Relaxed structures from a DFT study of the reaction Ge2H6(g) → GeH3* + GeH3* (dissociative adsorption; the two halves go to facing atoms of two dimer rows) at whichever two nearby dimer atoms give the lowest path (bare Ge and bare Ge) on clean Ge(001)-2×1, strained by −1.5% in its plane

They can include metastable forms and reference structures, such as a clean host or a free molecule. Learned potentials proposed many of the starting structures, and made any amorphous part.

A slab (Ge114H38), relaxed in r2SCAN+rVV10 with the first 64 atoms held:
152
Lattice="15.761 0 0 0 15.761 0 0 0 27.5" pbc="T T F"
H 1.97 0.81 6
H 5.91 0.81 6
H 9.851 0.81 6
H 13.791 0.81 6
H 1.97 3.13 6
H 5.91 3.13 6
H 9.851 3.13 6
H 13.791 3.13 6
H 1.97 4.751 6
H 5.91 4.751 6
H 9.851 4.751 6
H 13.791 4.751 6
H 1.97 7.07 6
H 5.91 7.07 6
H 9.851 7.07 6
H 13.791 7.07 6
H 1.97 8.691 6
H 5.91 8.691 6
H 9.851 8.691 6
H 13.791 8.691 6
H 1.97 11.01 6
H 5.91 11.01 6
H 9.851 11.01 6
H 13.791 11.01 6
H 1.97 12.631 6
H 5.91 12.631 6
H 9.851 12.631 6
H 13.791 12.631 6
H 1.97 14.951 6
H 5.91 14.951 6
H 9.851 14.951 6
H 13.791 14.951 6
Ge 1.97 1.97 7.013
Ge 5.91 1.97 7.013
Ge 9.851 1.97 7.013
Ge 13.791 1.97 7.013
Ge 1.97 5.91 7.013
Ge 5.91 5.91 7.013
Ge 9.851 5.91 7.013
Ge 13.791 5.91 7.013
Ge 1.97 9.851 7.013
Ge 5.91 9.851 7.013
Ge 9.851 9.851 7.013
Ge 13.791 9.851 7.013
Ge 1.97 13.791 7.013
Ge 5.91 13.791 7.013
Ge 9.851 13.791 7.013
Ge 13.791 13.791 7.013
Ge 0 1.97 8.442
Ge 3.94 1.97 8.442
Ge 7.88 1.97 8.442
Ge 11.821 1.97 8.442
Ge 0 5.91 8.442
Ge 3.94 5.91 8.442
Ge 7.88 5.91 8.442
Ge 11.821 5.91 8.442
Ge 0 9.851 8.442
Ge 3.94 9.851 8.442
Ge 7.88 9.851 8.442
Ge 11.821 9.851 8.442
Ge 0 13.791 8.442
Ge 3.94 13.791 8.442
Ge 7.88 13.791 8.442
Ge 11.821 13.791 8.442
Ge 3.987 0.003 9.862
Ge 7.859 0.001 9.86
Ge 15.742 0.001 9.862
Ge 3.962 3.941 9.874
Ge 7.827 3.94 9.876
Ge 11.831 3.936 9.868
Ge 15.702 3.941 9.868
Ge 3.991 7.877 9.865
Ge 7.86 7.88 9.865
Ge 11.867 7.886 9.878
Ge 15.741 7.88 9.866
Ge 3.956 11.82 9.865
Ge 7.84 11.82 9.867
Ge 11.857 11.821 9.856
Ge 15.706 11.82 9.869
Ge 11.876 15.759 9.87
Ge 1.989 0.003 11.209
Ge 9.861 0.005 11.207
Ge 1.945 3.943 11.21
Ge 9.829 3.949 11.226
Ge 1.992 7.878 11.21
Ge 9.853 7.871 11.226
Ge 1.949 11.818 11.213
Ge 9.853 11.805 11.198
Ge 5.928 0.021 11.364
Ge 13.82 0.001 11.381
Ge 13.761 3.945 11.377
Ge 5.891 3.956 11.398
Ge 5.928 7.855 11.372
Ge 13.817 7.878 11.382
Ge 5.896 11.813 11.367
Ge 13.771 11.815 11.387
Ge 1.968 1.971 12.617
Ge 9.861 1.964 12.629
Ge 1.969 5.911 12.623
Ge 9.829 5.907 12.636
Ge 1.972 9.848 12.621
Ge 9.917 9.862 12.62
Ge 1.974 13.793 12.612
Ge 9.931 13.778 12.582
Ge 13.795 1.975 12.848
Ge 5.885 9.837 12.825
Ge 5.868 13.8 12.808
Ge 5.907 1.974 12.86
Ge 5.94 5.916 12.896
Ge 13.769 5.907 12.854
Ge 13.779 9.842 12.858
Ge 13.802 13.796 12.851
Ge 7.947 9.704 14.147
Ge 7.938 13.838 14.126
Ge 3.858 1.843 14.217
Ge 11.756 1.867 14.225
Ge 0.075 2.105 14.218
Ge 7.951 2.144 14.233
Ge 0.061 5.772 14.208
Ge 8.008 5.851 14.242
Ge 3.867 6.05 14.221
Ge 11.733 6.089 14.221
Ge 3.864 9.704 14.226
Ge 11.745 9.692 14.23
Ge 0.07 9.982 14.207
Ge 0.085 13.656 14.212
Ge 3.857 13.932 14.221
Ge 11.755 13.908 14.204
Ge 0.979 0.001 15.02
Ge 8.97 0.091 15.031
Ge 2.955 3.95 15.019
Ge 10.834 3.976 15.01
Ge 0.961 7.875 15.008
Ge 2.97 11.816 15.014
Ge 8.815 11.776 14.998
Ge 11.278 11.811 15.381
Ge 8.747 7.829 15.502
Ge 8.463 3.978 15.847
Ge 0.589 11.815 15.848
Ge 3.361 0.009 15.863
Ge 0.575 3.943 15.856
Ge 3.336 7.873 15.868
Ge 11.289 7.888 15.912
Ge 11.336 15.756 15.85
H 6.028 8.055 17.362
Ge 7.541 8.092 17.587
Ge 11.652 11.83 17.776
H 13.154 11.878 18.039
H 7.901 9.457 18.183
H 11.067 10.566 18.395
H 10.99 13.053 18.401
H 7.916 7.009 18.596

A slab (Ge114H38), relaxed in r2SCAN+rVV10 with the first 64 atoms held:
152
Lattice="15.761 0 0 0 15.761 0 0 0 27.5" pbc="T T F"
H 1.97 0.81 6
H 5.91 0.81 6
H 9.851 0.81 6
H 13.791 0.81 6
H 1.97 3.13 6
H 5.91 3.13 6
H 9.851 3.13 6
H 13.791 3.13 6
H 1.97 4.751 6
H 5.91 4.751 6
H 9.851 4.751 6
H 13.791 4.751 6
H 1.97 7.07 6
H 5.91 7.07 6
H 9.851 7.07 6
H 13.791 7.07 6
H 1.97 8.691 6
H 5.91 8.691 6
H 9.851 8.691 6
H 13.791 8.691 6
H 1.97 11.01 6
H 5.91 11.01 6
H 9.851 11.01 6
H 13.791 11.01 6
H 1.97 12.631 6
H 5.91 12.631 6
H 9.851 12.631 6
H 13.791 12.631 6
H 1.97 14.951 6
H 5.91 14.951 6
H 9.851 14.951 6
H 13.791 14.951 6
Ge 1.97 1.97 7.013
Ge 5.91 1.97 7.013
Ge 9.851 1.97 7.013
Ge 13.791 1.97 7.013
Ge 1.97 5.91 7.013
Ge 5.91 5.91 7.013
Ge 9.851 5.91 7.013
Ge 13.791 5.91 7.013
Ge 1.97 9.851 7.013
Ge 5.91 9.851 7.013
Ge 9.851 9.851 7.013
Ge 13.791 9.851 7.013
Ge 1.97 13.791 7.013
Ge 5.91 13.791 7.013
Ge 9.851 13.791 7.013
Ge 13.791 13.791 7.013
Ge 0 1.97 8.442
Ge 3.94 1.97 8.442
Ge 7.88 1.97 8.442
Ge 11.821 1.97 8.442
Ge 0 5.91 8.442
Ge 3.94 5.91 8.442
Ge 7.88 5.91 8.442
Ge 11.821 5.91 8.442
Ge 0 9.851 8.442
Ge 3.94 9.851 8.442
Ge 7.88 9.851 8.442
Ge 11.821 9.851 8.442
Ge 0 13.791 8.442
Ge 3.94 13.791 8.442
Ge 7.88 13.791 8.442
Ge 11.821 13.791 8.442
Ge 4.002 0 9.869
Ge 7.869 0.001 9.869
Ge 11.88 0 9.871
Ge 15.746 0 9.868
Ge 3.957 3.941 9.868
Ge 7.82 3.939 9.869
Ge 11.833 3.937 9.861
Ge 15.704 3.939 9.866
Ge 4.003 7.88 9.872
Ge 7.859 7.881 9.864
Ge 11.869 7.88 9.865
Ge 15.751 7.881 9.866
Ge 3.958 11.82 9.868
Ge 7.82 11.823 9.868
Ge 11.835 11.823 9.861
Ge 15.705 11.822 9.867
Ge 1.997 -0.001 11.209
Ge 9.879 0.002 11.219
Ge 1.945 3.94 11.209
Ge 9.827 3.94 11.205
Ge 1.998 7.881 11.213
Ge 9.868 7.881 11.206
Ge 1.945 11.82 11.21
Ge 9.828 11.821 11.203
Ge 5.941 0 11.384
Ge 13.818 0 11.386
Ge 5.882 3.948 11.388
Ge 13.761 3.933 11.372
Ge 5.939 7.881 11.392
Ge 13.813 7.881 11.368
Ge 5.882 11.814 11.388
Ge 13.761 11.829 11.372
Ge 1.967 1.969 12.616
Ge 9.844 1.976 12.623
Ge 1.967 5.909 12.619
Ge 9.805 5.905 12.592
Ge 1.968 9.852 12.622
Ge 9.805 9.857 12.591
Ge 1.967 13.789 12.616
Ge 9.842 13.786 12.617
Ge 13.804 5.908 12.833
Ge 13.805 9.854 12.832
Ge 5.906 1.972 12.854
Ge 13.786 1.972 12.858
Ge 5.924 5.91 12.873
Ge 5.924 9.851 12.871
Ge 5.905 13.789 12.856
Ge 13.787 13.789 12.86
Ge 11.727 5.94 14.14
Ge 11.728 9.823 14.139
Ge 3.859 1.838 14.217
Ge 11.74 1.83 14.225
Ge 0.074 2.101 14.215
Ge 7.948 2.106 14.223
Ge 0.073 5.772 14.219
Ge 7.988 5.819 14.213
Ge 3.864 6.046 14.217
Ge 3.866 9.716 14.218
Ge 7.987 9.943 14.211
Ge 0.072 9.985 14.221
Ge 0.075 13.653 14.218
Ge 7.95 13.656 14.219
Ge 3.858 13.925 14.217
Ge 11.736 13.933 14.221
Ge 8.855 0 15.018
Ge 2.957 3.943 15.019
Ge 10.782 3.899 15.046
Ge 0.97 7.878 15.02
Ge 2.957 11.818 15.021
Ge 10.782 11.863 15.045
Ge 0.978 15.759 15.018
Ge 8.523 7.882 15.422
Ge 11.022 7.883 15.444
Ge 3.356 0.001 15.858
Ge 11.235 -0.001 15.861
Ge 0.573 3.935 15.859
Ge 8.407 3.96 15.856
Ge 3.35 7.88 15.858
Ge 0.575 11.82 15.865
Ge 8.407 11.802 15.853
H 13.62 7.888 17.391
Ge 12.106 7.886 17.603
Ge 7.808 7.888 17.735
H 6.285 7.948 17.809
H 8.293 6.622 18.435
H 11.718 6.641 18.395
H 11.718 9.131 18.396
H 8.391 9.1 18.458
